Relaxed surfaces of NbSnO3F (P21/c)

Miller indices refer to the conventional cell with roughly a = 12.4 Å, b = 4.9 Å, c = 5.5 Å, beta = 93.4°. A slab's termination, or an adsorbate's site, needn't be the most stable one. Unless it was free, the lattice is the bulk crystal's, which may come from another functional.

A (100) slab (4 F, 4 Nb, 12 O and 4 Sn atoms), relaxed in r2SCAN+rVV10:
24
Lattice="4.883 0 0 0 5.5273 0 0 0 25.5479" pbc="T T F"
F 3.266 1.625 7.412
F 4.058 4.388 7.412
Sn 4.787 0.673 8.478
Sn 2.537 3.436 8.478
O 4.023 2.588 9.756
O 3.302 5.352 9.756
O 1.413 1.675 10.918
O 1.028 4.439 10.918
Nb 2.494 0.262 11.394
Nb 4.83 3.026 11.394
O 3.962 1.219 12.258
O 3.363 3.983 12.258
O 1.52 0.079 13.29
O 0.921 2.842 13.29
Nb 0.053 1.036 14.154
Nb 2.389 3.8 14.154
O 3.47 2.387 14.63
O 3.855 5.15 14.63
O 0.86 1.474 15.792
O 1.581 4.237 15.792
Sn 2.346 0.625 17.07
Sn 0.096 3.389 17.07
F 1.617 2.437 18.136
F 0.825 5.201 18.136
